Relaxed structures from a DFT study of interstitial F at the coincidence interface of Pnma NiSi(010) with two sheets of graphene

They can include metastable forms and reference structures, such as a clean host or a free molecule. Learned potentials proposed many of the starting structures, and made any amorphous part.

A slab (C84FNi65Si65), relaxed in r2SCAN+rVV10 with the first 58 atoms held:
215
Lattice="5.0979 5.5565 0 -10.1958 11.1131 0 0 0 31.92" pbc="T T F"
C -0.594 2.065 9.863
C 0.781 2.507 9.867
C -1.647 3.036 9.866
C 1.106 3.917 9.866
C -1.322 4.446 9.875
C 2.48 4.359 9.868
C 0.053 4.889 9.871
C -3.749 4.976 9.891
C -2.375 5.417 9.891
C 2.805 5.77 9.868
C -4.802 5.947 9.9
C 4.179 6.213 9.862
C 0.378 6.3 9.873
C 1.752 6.742 9.866
C -2.049 6.828 9.9
C -0.675 7.27 9.892
C -4.477 7.357 9.908
C -3.103 7.799 9.903
C -6.905 7.886 9.902
C 2.077 8.152 9.867
C -5.531 8.328 9.909
C -0.35 8.68 9.893
C -7.959 8.858 9.888
C 1.024 9.122 9.882
C -2.778 9.209 9.908
C -5.206 9.739 9.904
C -1.403 9.651 9.904
C -3.831 10.181 9.909
C -7.634 10.268 9.876
C -6.26 10.71 9.884
C -1.078 11.061 9.904
C -8.687 11.239 9.863
C -3.506 11.59 9.909
C -2.132 12.033 9.91
C -5.935 12.12 9.878
C -8.362 12.648 9.864
C -4.56 12.562 9.895
C -6.988 13.09 9.866
C -4.235 13.972 9.882
C -6.663 14.5 9.867
C -5.289 14.943 9.87
C -4.963 16.354 9.863
Si -2.741 3.088 13.341
Si 2.358 3.109 13.333
Si -0.199 5.089 13.341
Si -2.754 8.647 13.346
Si -7.851 8.66 13.332
Si -5.306 10.656 13.338
Si -0.206 10.655 13.345
Si -5.287 16.213 13.329
Ni 0.627 1.664 13.402
Ni -1.927 6.532 13.411
Ni 3.173 6.527 13.409
Ni -4.482 7.213 13.417
Ni 0.625 7.204 13.419
Ni -7.029 12.102 13.413
Ni -1.935 12.096 13.412
Ni -4.481 12.772 13.406
C 0.436 1.046 6.508
C -0.618 2.019 6.508
C 2.135 2.898 6.508
C -0.292 3.427 6.509
C 1.081 3.871 6.508
C -2.72 3.956 6.515
C -1.346 4.4 6.513
C 3.834 4.75 6.508
C -3.774 4.929 6.521
C 1.407 5.279 6.509
C 2.781 5.723 6.508
C -1.021 5.809 6.516
C -3.448 6.338 6.523
C 0.353 6.252 6.513
C -2.074 6.782 6.521
C -5.876 6.867 6.526
C 3.106 7.132 6.509
C -4.502 7.311 6.526
C 0.679 7.661 6.515
C -6.929 7.84 6.524
C 2.053 8.105 6.513
C -1.749 8.19 6.523
C -0.375 8.634 6.521
C -4.176 8.719 6.526
C -6.604 9.248 6.522
C -2.803 9.163 6.527
C -5.23 9.692 6.524
C -0.05 10.042 6.523
C -7.658 10.221 6.516
C -2.477 10.571 6.527
C -1.103 11.015 6.526
C -4.905 11.101 6.522
C -3.531 11.544 6.524
C -7.332 11.63 6.513
C -5.958 12.073 6.516
C -8.386 12.603 6.509
C -3.206 12.953 6.522
C -5.633 13.482 6.513
C -4.259 13.926 6.516
C -6.687 14.455 6.509
C -3.934 15.334 6.513
C -4.988 16.307 6.509
Si -0.93 2.233 14.947
Si -3.482 5.944 14.945
Si -6.044 7.806 14.944
Si -0.936 7.793 14.946
Si -3.491 11.515 14.947
Si -6.035 13.362 14.949
Ni 0.73 3.764 14.957
Ni -1.821 4.418 14.962
Ni 3.282 4.429 14.96
Si 1.617 5.945 14.951
Ni -4.38 9.329 14.952
Ni 0.729 9.318 14.952
Ni -6.93 9.99 14.958
Ni -1.83 9.982 14.955
Si -8.587 11.524 14.953
Ni -4.373 14.891 14.954
Si -2.765 3.158 16.615
Si 2.325 3.184 16.622
Si -0.219 5.011 16.621
Ni -1.901 6.52 16.638
Ni 3.2 6.532 16.645
Ni -4.461 7.21 16.633
Ni 0.648 7.206 16.635
Si -7.881 8.737 16.612
Si -2.777 8.709 16.596
Si -5.332 10.595 16.602
Si -0.229 10.578 16.598
Ni -1.907 12.094 16.633
Ni -4.459 12.785 16.641
Si -5.315 16.144 16.619
Ni 0.647 1.668 16.651
Ni -7.005 12.106 16.65
Si -0.946 2.242 18.309
Ni 0.737 3.757 18.316
Ni -1.815 4.422 18.301
Ni 3.287 4.446 18.305
Si -3.508 5.916 18.27
Si 1.6 5.942 18.296
Si -6.065 7.825 18.273
Si -0.959 7.794 18.283
Ni -4.372 9.319 18.264
Ni 0.726 9.297 18.27
Ni -6.921 10.008 18.285
Ni -1.829 9.982 18.26
Si -8.602 11.523 18.314
Si -3.508 11.497 18.274
Si -6.053 13.386 18.297
Ni -4.365 14.893 18.305
Si -2.782 3.147 19.945
Ni -1.924 6.514 19.935
Ni -4.473 7.2 19.903
Ni 0.637 7.203 19.947
Si -2.79 8.697 19.912
Si -5.31 10.597 19.936
Si -0.248 10.557 19.927
Ni -1.914 12.093 19.912
Ni -4.45 12.785 19.932
Ni 0.648 1.675 19.991
Si 2.341 3.191 19.989
Si -0.219 5.024 19.973
Ni 3.194 6.538 19.976
Si -7.864 8.737 19.954
Ni -6.991 12.117 19.959
Si -5.317 16.158 19.981
Ni 0.731 3.765 21.631
Ni -1.866 4.425 21.585
Si -3.593 5.918 21.586
Si -6.028 7.823 21.568
Si -0.968 7.773 21.6
Ni -4.36 9.314 21.595
Ni 0.711 9.276 21.602
Ni -6.892 10.022 21.596
Ni -1.859 9.953 21.562
Si -3.495 11.521 21.615
Si -6.001 13.368 21.649
Ni -4.351 14.905 21.622
Si -0.979 2.259 21.679
Ni 3.284 4.47 21.665
Si 1.619 6 21.674
Si -8.565 11.54 21.661
Ni -2.017 6.475 23.142
Si -0.247 5.071 23.216
Si -0.388 10.496 23.195
Ni -1.906 12.151 23.165
Ni 0.666 1.681 23.339
Si 2.351 3.143 23.289
Ni -4.5 7.138 23.331
Ni 0.625 7.226 23.339
Si -2.776 8.635 23.261
Si -7.825 8.73 23.267
Si -5.273 10.588 23.262
Ni -6.951 12.11 23.312
Ni -4.401 12.785 23.278
Si -5.303 16.215 23.297
Si -2.849 3.3 23.425
Ni 3.187 6.656 23.425
Ni 3.299 4.498 24.733
Ni 0.809 3.874 24.762
Ni 0.365 9.191 24.817
Ni -6.857 9.967 24.841
Ni -4.29 14.906 24.782
Si -0.925 2.513 24.896
Ni -1.698 4.69 24.916
Si -3.659 5.692 24.948
Ni -4.231 9.366 24.853
Si -8.554 11.437 24.944
Si -6.031 7.925 25.005
Si -6.09 13.585 24.971
Si 1.613 5.986 25.059
Si -0.972 7.067 25.07
Si -3.098 11.473 25.067
Ni -0.836 11.293 25.305
Ni -5.236 11.641 25.321
Si -1.923 9.273 25.485
F 1.697 6.635 26.539

A slab (C84FNi65Si65), relaxed in r2SCAN+rVV10 with the first 58 atoms held:
215
Lattice="5.0979 5.5565 0 -10.1958 11.1131 0 0 0 31.92" pbc="T T F"
C -0.594 2.065 9.863
C 0.781 2.507 9.867
C -1.647 3.036 9.866
C 1.106 3.917 9.866
C -1.322 4.446 9.875
C 2.48 4.359 9.868
C 0.053 4.889 9.871
C -3.749 4.976 9.891
C -2.375 5.417 9.891
C 2.805 5.77 9.868
C -4.802 5.947 9.9
C 4.179 6.213 9.862
C 0.378 6.3 9.873
C 1.752 6.742 9.866
C -2.049 6.828 9.9
C -0.675 7.27 9.892
C -4.477 7.357 9.908
C -3.103 7.799 9.903
C -6.905 7.886 9.902
C 2.077 8.152 9.867
C -5.531 8.328 9.909
C -0.35 8.68 9.893
C -7.959 8.858 9.888
C 1.024 9.122 9.882
C -2.778 9.209 9.908
C -5.206 9.739 9.904
C -1.403 9.651 9.904
C -3.831 10.181 9.909
C -7.634 10.268 9.876
C -6.26 10.71 9.884
C -1.078 11.061 9.904
C -8.687 11.239 9.863
C -3.506 11.59 9.909
C -2.132 12.033 9.91
C -5.935 12.12 9.878
C -8.362 12.648 9.864
C -4.56 12.562 9.895
C -6.988 13.09 9.866
C -4.235 13.972 9.882
C -6.663 14.5 9.867
C -5.289 14.943 9.87
C -4.963 16.354 9.863
Si -2.741 3.088 13.341
Si 2.358 3.109 13.333
Si -0.199 5.089 13.341
Si -2.754 8.647 13.346
Si -7.851 8.66 13.332
Si -5.306 10.656 13.338
Si -0.206 10.655 13.345
Si -5.287 16.213 13.329
Ni 0.627 1.664 13.402
Ni -1.927 6.532 13.411
Ni 3.173 6.527 13.409
Ni -4.482 7.213 13.417
Ni 0.625 7.204 13.419
Ni -7.029 12.102 13.413
Ni -1.935 12.096 13.412
Ni -4.481 12.772 13.406
F -2.14 12.014 4.649
C -2.148 12.025 6.163
C 0.439 1.094 6.533
C 0.762 2.502 6.532
C 2.136 2.943 6.533
C -1.665 3.034 6.534
C -0.292 3.474 6.533
C -2.716 4.003 6.537
C 2.463 4.356 6.533
C 3.834 4.799 6.533
C 0.035 4.883 6.536
C 1.409 5.326 6.534
C -2.391 5.411 6.546
C -4.818 5.948 6.522
C -1.017 5.853 6.544
C 4.159 6.207 6.532
C -3.442 6.382 6.55
C 1.732 6.736 6.534
C -5.846 6.921 6.476
C 3.108 7.177 6.531
C -0.692 7.263 6.546
C 0.68 7.706 6.537
C -3.118 7.791 6.549
C -1.745 8.231 6.549
C -5.544 8.317 6.514
C -7.981 8.849 6.508
C -4.17 8.76 6.543
C 1 9.121 6.531
C -6.599 9.295 6.501
C -1.428 9.642 6.521
C -0.045 10.085 6.516
C -3.843 10.169 6.514
C -2.48 10.588 6.475
C -6.271 10.698 6.511
C -4.903 11.144 6.502
C -8.703 11.237 6.533
C -7.332 11.677 6.526
C -4.574 12.562 6.51
C -3.223 13.017 6.471
C -7.007 13.084 6.534
C -5.632 13.531 6.536
C -5.307 14.938 6.535
C -3.934 15.381 6.534
Si -0.929 2.232 14.946
Si -3.485 5.944 14.944
Si -6.044 7.806 14.944
Si -0.935 7.796 14.944
Si -3.491 11.515 14.947
Si -6.035 13.361 14.948
Ni 0.731 3.763 14.955
Ni -1.822 4.418 14.96
Ni 3.283 4.428 14.96
Si 1.618 5.945 14.951
Ni -4.379 9.329 14.953
Ni 0.728 9.318 14.953
Ni -6.929 9.99 14.955
Ni -1.83 9.982 14.954
Si -8.587 11.522 14.952
Ni -4.372 14.89 14.955
Ni 0.647 1.666 16.649
Si -2.769 3.154 16.608
Si 2.327 3.178 16.618
Si -0.218 5.013 16.615
Ni -1.902 6.523 16.631
Ni 3.2 6.529 16.645
Ni -4.461 7.213 16.633
Ni 0.646 7.206 16.638
Si -7.878 8.737 16.612
Si -2.777 8.713 16.598
Si -5.331 10.593 16.603
Si -0.229 10.58 16.6
Ni -7.003 12.102 16.647
Ni -1.907 12.096 16.634
Ni -4.458 12.784 16.64
Si -5.314 16.142 16.619
Si -0.947 2.244 18.303
Ni 0.737 3.753 18.304
Ni -1.82 4.422 18.28
Ni 3.288 4.441 18.301
Si -3.511 5.921 18.268
Si 1.599 5.936 18.294
Si -6.062 7.825 18.276
Si -0.961 7.799 18.277
Ni -4.371 9.322 18.269
Ni 0.728 9.302 18.274
Ni -6.919 10.007 18.288
Ni -1.827 9.986 18.266
Si -8.6 11.518 18.31
Si -3.507 11.503 18.278
Si -6.053 13.379 18.296
Ni -4.364 14.889 18.301
Si -2.776 3.155 19.945
Ni -1.926 6.514 19.921
Ni -4.467 7.202 19.916
Ni 0.633 7.204 19.936
Si -2.788 8.698 19.913
Si -5.313 10.602 19.939
Si -0.238 10.573 19.928
Ni -1.912 12.101 19.916
Ni -4.452 12.789 19.935
Ni 0.649 1.664 19.982
Si 2.341 3.181 19.978
Si -0.235 5.019 19.953
Ni 3.196 6.535 19.965
Si -7.865 8.744 19.962
Ni -6.995 12.114 19.966
Si -5.316 16.147 19.981
Ni -1.859 9.97 21.547
Ni 0.728 3.749 21.603
Ni -1.85 4.424 21.606
Si -3.545 5.929 21.612
Si 1.604 5.965 21.625
Si -6.026 7.831 21.575
Si -0.994 7.774 21.598
Ni -4.36 9.326 21.595
Ni 0.708 9.282 21.582
Ni -6.892 10.026 21.613
Si -3.496 11.536 21.62
Ni -4.358 14.898 21.632
Si -0.974 2.245 21.665
Ni 3.275 4.455 21.657
Si -8.575 11.529 21.667
Si -6.012 13.364 21.657
Si -0.227 5.041 23.232
Ni -1.975 6.501 23.243
Ni 0.599 7.229 23.225
Si -2.78 8.664 23.237
Si -0.38 10.499 23.183
Ni -1.9 12.158 23.172
Ni 0.645 1.647 23.333
Si 2.316 3.157 23.307
Ni -4.481 7.149 23.326
Si -7.825 8.737 23.287
Si -5.26 10.594 23.28
Ni -6.954 12.119 23.332
Ni -4.405 12.8 23.279
Si -5.341 16.171 23.324
Si -2.845 3.255 23.374
Ni 3.155 6.615 23.366
Ni 0.755 3.781 24.801
Ni 3.236 4.521 24.803
Ni 0.43 9.203 24.791
Ni -4.294 14.888 24.815
Si -0.994 2.425 24.907
Ni -1.723 4.613 24.891
Si -3.631 5.71 24.933
Ni -4.191 9.377 24.873
Ni -6.846 9.981 24.853
Si -8.572 11.422 24.933
Si 1.466 5.922 24.992
Si -6.007 7.938 25.006
Si -6.117 13.602 24.98
Si -3.062 11.464 25.094
Si -0.736 6.993 25.2
Ni -0.797 11.302 25.293
Ni -5.205 11.666 25.32
Si -1.833 9.233 25.43

A slab (C84Ni65Si65), relaxed in r2SCAN+rVV10 with the first 58 atoms held:
214
Lattice="5.0979 5.5565 0 -10.1958 11.1131 0 0 0 31.92" pbc="T T F"
C -0.594 2.065 9.863
C 0.781 2.507 9.867
C -1.647 3.036 9.866
C 1.106 3.917 9.866
C -1.322 4.446 9.875
C 2.48 4.359 9.868
C 0.053 4.889 9.871
C -3.749 4.976 9.891
C -2.375 5.417 9.891
C 2.805 5.77 9.868
C -4.802 5.947 9.9
C 4.179 6.213 9.862
C 0.378 6.3 9.873
C 1.752 6.742 9.866
C -2.049 6.828 9.9
C -0.675 7.27 9.892
C -4.477 7.357 9.908
C -3.103 7.799 9.903
C -6.905 7.886 9.902
C 2.077 8.152 9.867
C -5.531 8.328 9.909
C -0.35 8.68 9.893
C -7.959 8.858 9.888
C 1.024 9.122 9.882
C -2.778 9.209 9.908
C -5.206 9.739 9.904
C -1.403 9.651 9.904
C -3.831 10.181 9.909
C -7.634 10.268 9.876
C -6.26 10.71 9.884
C -1.078 11.061 9.904
C -8.687 11.239 9.863
C -3.506 11.59 9.909
C -2.132 12.033 9.91
C -5.935 12.12 9.878
C -8.362 12.648 9.864
C -4.56 12.562 9.895
C -6.988 13.09 9.866
C -4.235 13.972 9.882
C -6.663 14.5 9.867
C -5.289 14.943 9.87
C -4.963 16.354 9.863
Si -2.741 3.088 13.341
Si 2.358 3.109 13.333
Si -0.199 5.089 13.341
Si -2.754 8.647 13.346
Si -7.851 8.66 13.332
Si -5.306 10.656 13.338
Si -0.206 10.655 13.345
Si -5.287 16.213 13.329
Ni 0.627 1.664 13.402
Ni -1.927 6.532 13.411
Ni 3.173 6.527 13.409
Ni -4.482 7.213 13.417
Ni 0.625 7.204 13.419
Ni -7.029 12.102 13.413
Ni -1.935 12.096 13.412
Ni -4.481 12.772 13.406
C 0.475 1.085 6.509
C 0.8 2.493 6.509
C 2.174 2.937 6.509
C -1.628 3.023 6.511
C -0.254 3.466 6.51
C -2.682 3.996 6.516
C 2.499 4.346 6.509
C 3.873 4.789 6.509
C 0.072 4.875 6.512
C 1.445 5.319 6.51
C -2.356 5.404 6.519
C -0.982 5.848 6.516
C -4.784 5.933 6.526
C 4.198 6.198 6.508
C -3.41 6.377 6.524
C 1.771 6.727 6.511
C -5.838 6.906 6.527
C 3.145 7.171 6.509
C -0.657 7.256 6.519
C 0.717 7.7 6.516
C -3.084 7.785 6.526
C -1.711 8.229 6.524
C -5.512 8.314 6.527
C -7.94 8.844 6.52
C -4.138 8.758 6.527
C 1.042 9.108 6.519
C -6.566 9.287 6.522
C -1.385 9.637 6.526
C -8.993 9.817 6.514
C -0.011 10.081 6.524
C -3.813 10.167 6.527
C -2.439 10.61 6.527
C -6.24 10.696 6.52
C -4.866 11.139 6.523
C -8.668 11.225 6.512
C -7.294 11.669 6.514
C -2.114 12.019 6.527
C -4.541 12.548 6.52
C -3.167 12.992 6.523
C -6.969 13.077 6.512
C -5.595 13.521 6.514
C -5.269 14.929 6.512
Si -0.929 2.232 14.947
Si -3.485 5.944 14.945
Si -6.044 7.806 14.944
Si -0.935 7.795 14.945
Si -3.491 11.515 14.947
Si -6.035 13.361 14.949
Ni 0.73 3.763 14.956
Ni -1.822 4.418 14.962
Ni 3.283 4.428 14.961
Si 1.618 5.945 14.952
Ni -4.38 9.329 14.954
Ni 0.728 9.318 14.954
Ni -6.929 9.99 14.956
Ni -1.83 9.982 14.956
Si -8.587 11.522 14.953
Ni -4.372 14.89 14.956
Si -2.769 3.154 16.61
Si 2.327 3.178 16.619
Si -0.218 5.013 16.616
Ni -1.902 6.523 16.632
Ni 3.2 6.529 16.647
Ni -4.461 7.213 16.634
Ni 0.646 7.205 16.64
Si -7.878 8.737 16.613
Si -2.778 8.713 16.599
Si -5.331 10.593 16.605
Si -0.23 10.579 16.602
Ni -7.004 12.102 16.648
Ni -1.907 12.096 16.636
Ni -4.458 12.784 16.641
Si -5.314 16.142 16.62
Ni 0.647 1.666 16.65
Si -0.947 2.244 18.305
Ni 0.737 3.753 18.306
Ni -1.82 4.422 18.282
Ni 3.288 4.441 18.303
Si -3.511 5.921 18.27
Si 1.6 5.936 18.296
Si -6.062 7.825 18.278
Si -0.961 7.799 18.279
Ni -4.372 9.322 18.271
Ni 0.728 9.302 18.276
Ni -6.919 10.007 18.29
Ni -1.827 9.986 18.268
Si -8.6 11.518 18.311
Si -3.507 11.503 18.28
Si -6.053 13.379 18.298
Ni -4.364 14.889 18.302
Si -2.776 3.155 19.948
Ni -1.926 6.514 19.924
Ni -4.468 7.202 19.919
Ni 0.632 7.204 19.939
Si -2.788 8.698 19.915
Si -5.313 10.602 19.942
Si -0.238 10.572 19.93
Ni -1.912 12.101 19.919
Ni -4.452 12.789 19.937
Ni 0.649 1.664 19.985
Si 2.341 3.181 19.98
Si -0.235 5.018 19.956
Ni 3.196 6.535 19.967
Si -7.866 8.744 19.965
Ni -6.995 12.114 19.968
Si -5.316 16.147 19.983
Ni -1.86 9.97 21.55
Ni 0.728 3.749 21.606
Ni -1.85 4.423 21.608
Si -3.546 5.928 21.614
Si 1.604 5.965 21.628
Si -6.026 7.831 21.577
Si -0.994 7.774 21.601
Ni -4.361 9.326 21.598
Ni 0.707 9.282 21.585
Ni -6.892 10.025 21.616
Si -3.497 11.536 21.623
Ni -4.358 14.898 21.635
Si -0.974 2.245 21.667
Ni 3.275 4.455 21.66
Si -8.575 11.529 21.67
Si -6.012 13.364 21.659
Si -0.228 5.041 23.235
Ni -1.976 6.5 23.246
Ni 0.599 7.229 23.229
Si -2.781 8.665 23.24
Si -0.382 10.497 23.187
Ni -1.9 12.158 23.175
Ni 0.645 1.647 23.335
Si 2.316 3.157 23.311
Ni -4.481 7.149 23.328
Si -7.825 8.737 23.291
Si -5.26 10.594 23.284
Ni -6.953 12.119 23.335
Ni -4.405 12.8 23.284
Si -5.342 16.171 23.328
Si -2.845 3.255 23.377
Ni 3.155 6.615 23.369
Ni 0.754 3.781 24.804
Ni 3.236 4.521 24.807
Ni 0.432 9.203 24.795
Ni -4.294 14.888 24.818
Si -0.994 2.424 24.91
Ni -1.724 4.612 24.894
Si -3.631 5.712 24.935
Ni -4.191 9.377 24.878
Ni -6.846 9.98 24.857
Si -8.572 11.422 24.935
Si 1.466 5.922 24.995
Si -6.006 7.938 25.01
Si -6.117 13.601 24.982
Si -3.062 11.465 25.098
Si -0.737 6.993 25.202
Ni -0.797 11.302 25.296
Ni -5.206 11.666 25.324
Si -1.832 9.233 25.432
